Relaxed crystal structures

Na2Nb2MoO6 (C2221), relaxed in r2SCAN:
{"group": "C222_1", "cell": {"a": 8.693, "b": 5.017, "c": 11.713}, "sites": [["Na", "4a", -0.0005, 0, 0], ["Na", "4a", 0.6655, 0, 0], ["Mo", "4b", 0, 0.3332, 0.25], ["Nb", "8c", 0.3329, 0.3319, 0.25], ["O", "8c", 0.0013, 0.6675, 0.1419], ["O", "8c", 0.3335, 0.6629, 0.1419], ["O", "8c", 0.6648, 0.6672, 0.1418]]}

K2Nb2MoO6 (Amm2), relaxed in r2SCAN:
{"group": "Amm2", "cell": {"a": 6.585, "b": 8.755, "c": 5.061}, "sites": [["K", "4e", 0.5, 0.3337, 0], ["Mo", "2a", 0, 0, 0.3345], ["Nb", "4d", 0, 0.3338, 0.3357], ["O", "4c", 0.191, 0, 0.6684], ["O", "8f", 0.1911, 0.333, 0.6684]]}

Rb4Nb4Mo3O14 (P-6), relaxed in r2SCAN:
{"group": "P-6", "cell": {"a": 7.663, "c": 7.058}, "sites": [["Rb", "1b", 0, 0, 0.5], ["Rb", "3k", 0.4556, 0.0306, 0.5], ["Nb", "1a", 0, 0, 0], ["Nb", "3j", 0.8605, 0.5732, 0], ["Mo", "3j", 0.1434, 0.4305, 0], ["O", "2i", "2/3", "1/3", 0.1808], ["O", "6l", 0.2386, 0.0461, 0.1777], ["O", "6l", 0.3761, 0.4765, 0.1763]]}

Cs4Nb4Mo3O14 (P-6), relaxed in r2SCAN:
{"group": "P-6", "cell": {"a": 7.685, "c": 7.442}, "sites": [["Cs", "1b", 0, 0, 0.5], ["Cs", "3k", 0.4677, 0.0165, 0.5], ["Nb", "1a", 0, 0, 0], ["Nb", "3j", 0.8601, 0.5733, 0], ["Mo", "3j", 0.1428, 0.4303, 0], ["O", "2i", "2/3", "1/3", 0.1706], ["O", "6l", 0.2391, 0.0462, 0.1686], ["O", "6l", 0.3755, 0.4763, 0.1665]]}
